Relaxed structures: I41md NbAs(001) on Fd-3m Ge(111)

6 cells of NbAs(001) on 5 of Ge(111), with [100] along [1-21]; the film is strained by +0.3% and −3.5% in the plane and +1.8% along its normal. The learned potential PET-MAD placed the film on the substrate, for up to three pairs of terminations. DFT then relaxed up to 6 Å on each side of the interface, with the rest of the substrate held and the rest of the film rigid, and the same atoms of each slab alone.

The interface (24 As, 70 Ge, 5 H and 24 Nb atoms), relaxed in r2SCAN+rVV10:
123
Lattice="0 6.9296 0 -10.002 -3.4648 0 0 0 48" pbc="T T F"
H -7.991 -2.309 7.068
H -9.992 1.156 7.068
H -5.991 1.156 7.068
H -1.99 1.156 7.068
H -3.99 4.621 7.068
Ge -7.993 -2.308 8.61
Ge -9.993 1.157 8.61
Ge -5.992 1.157 8.61
Ge -1.992 1.157 8.61
Ge -3.992 4.622 8.61
Ge -9.994 -1.153 9.389
Ge -5.993 -1.153 9.389
Ge -7.994 2.312 9.389
Ge -3.993 2.312 9.389
Ge -1.992 5.776 9.389
Ge -9.995 -1.154 11.834
Ge -5.994 -1.154 11.834
Ge -7.994 2.31 11.834
Ge -3.993 2.311 11.834
Ge -1.993 5.775 11.834
Ge -7.995 0 12.656
Ge -3.994 0 12.656
Ge -9.995 3.465 12.656
Ge -5.994 3.465 12.656
Ge -1.993 3.465 12.656
Ge -8.002 0 15.105
Ge -4.001 0 15.105
Ge 0 0 15.105
Ge -6.001 3.465 15.105
Ge -2 3.465 15.105
Ge -8.002 -2.31 15.922
Ge -6.001 1.155 15.922
Ge -2 1.155 15.922
Ge -4.001 4.62 15.922
Ge 0 4.62 15.922
Ge -8.002 -2.31 18.372
Ge -6.001 1.155 18.372
Ge -2 1.155 18.372
Ge -4.001 4.62 18.372
Ge 0 4.62 18.372
Ge -6.001 -1.155 19.188
Ge -8.002 2.31 19.188
Ge -4.001 2.31 19.188
Ge 0 2.31 19.188
Ge -2 5.775 19.188
Ge -6.001 -1.155 21.638
Ge -8.002 2.31 21.638
Ge -4.001 2.31 21.638
Ge 0 2.31 21.638
Ge -2 5.775 21.638
Ge -8.002 0 22.455
Ge -4.001 0 22.455
Ge 0 0 22.455
Ge -6.001 3.465 22.455
Ge -2 3.465 22.455
Ge -8.005 -0.057 24.915
Ge -3.984 -0.044 24.918
Ge -0.002 0.009 24.896
Ge -2.024 3.413 24.921
Ge -6.014 3.469 24.898
Ge -5.996 1.147 25.621
Ge -0.011 4.616 25.61
Ge -8.008 -2.358 25.791
Ge -1.999 1.109 25.776
Ge -4.01 4.579 25.752
Ge -9.985 1.301 28.029
Ge -6.049 1.289 28.043
Ge -4.036 4.697 28.23
Ge -8.016 -2.202 28.286
Ge -1.985 1.232 28.266
Ge -6.013 -0.958 28.942
Ge -0.004 2.527 28.923
Ge -8.017 2.376 29.119
Ge -4.061 2.37 29.107
Ge -1.965 5.817 29.119
Nb -9.766 1.167 30.96
Nb -6.35 1.16 30.977
Nb -9.736 -2.399 31.11
Nb -6.388 4.53 31.125
Nb -3.077 4.546 31.148
Nb -3.051 1.074 31.162
As -8.061 -0.606 31.972
As -4.727 -0.638 32.067
As -8.068 2.813 32.086
As -4.756 2.817 32.119
As -1.392 2.832 32.053
As -1.363 6.28 32.117
Nb -8.061 -2.35 33.985
Nb -8.061 1.09 33.998
Nb -4.728 1.087 34.036
Nb -1.391 1.107 34.026
Nb -4.731 4.57 34.034
Nb -1.394 4.551 34.031
As -9.722 -0.636 35.033
As -6.401 -0.637 35.036
As -3.052 -0.635 35.044
As -9.719 2.829 35.036
As -6.406 2.83 35.038
As -3.068 2.828 35.043
Nb -8.062 -0.631 37.034
Nb -4.728 -0.631 37.034
Nb -8.062 2.834 37.034
Nb -4.728 2.834 37.034
Nb -1.394 2.834 37.034
Nb -1.394 6.298 37.034
As -9.729 -2.365 38.027
As -9.729 1.1 38.027
As -6.395 1.1 38.027
As -3.061 1.1 38.027
As -6.395 4.564 38.027
As -3.061 4.564 38.027
Nb -9.732 -0.632 40.01
Nb -6.398 -0.632 40.01
Nb -3.064 -0.632 40.01
Nb -9.732 2.833 40.01
Nb -6.398 2.833 40.01
Nb -3.064 2.833 40.01
As -8.068 -2.366 40.986
As -8.068 1.099 40.986
As -4.734 1.099 40.986
As -1.399 1.099 40.986
As -4.734 4.564 40.986
As -1.399 4.564 40.986

The strained slab of I41md NbAs(001) alone (24 As and 24 Nb atoms), relaxed in r2SCAN+rVV10:
48
Lattice="0 6.9296 0 -10.002 -3.4648 0 0 0 23.04" pbc="T T F"
Nb -9.723 -2.347 6.588
Nb -9.732 1.032 6.586
Nb -3.075 1.026 6.583
Nb -6.388 1.13 6.578
Nb -6.4 4.484 6.577
Nb -3.066 4.589 6.582
As -8.021 -0.654 7.435
As -4.774 -0.662 7.444
As -8.099 2.803 7.447
As -4.691 2.811 7.45
As -1.435 2.804 7.431
As -1.362 6.275 7.437
Nb -8.062 -2.389 9.408
Nb -8.062 1.073 9.41
Nb -4.728 1.074 9.411
Nb -1.394 1.075 9.406
Nb -4.728 4.54 9.413
Nb -1.394 4.539 9.405
As -9.73 -0.658 10.419
As -6.396 -0.658 10.427
As -3.06 -0.658 10.42
As -9.73 2.807 10.424
As -6.396 2.807 10.421
As -3.06 2.807 10.425
Nb -8.062 -0.658 12.41
Nb -4.728 -0.658 12.41
Nb -8.062 2.807 12.41
Nb -4.728 2.807 12.41
Nb -1.394 2.807 12.41
Nb -1.394 6.272 12.41
As -9.73 -2.392 13.403
As -9.73 1.073 13.403
As -6.396 1.073 13.403
As -3.062 1.073 13.403
As -6.396 4.538 13.403
As -3.062 4.538 13.403
Nb -9.733 -0.658 15.386
Nb -6.399 -0.659 15.386
Nb -3.065 -0.659 15.386
Nb -9.733 2.806 15.386
Nb -6.399 2.806 15.386
Nb -3.065 2.806 15.386
As -8.068 -2.392 16.362
As -8.068 1.073 16.362
As -4.734 1.073 16.362
As -1.4 1.073 16.362
As -4.734 4.538 16.362
As -1.4 4.538 16.362
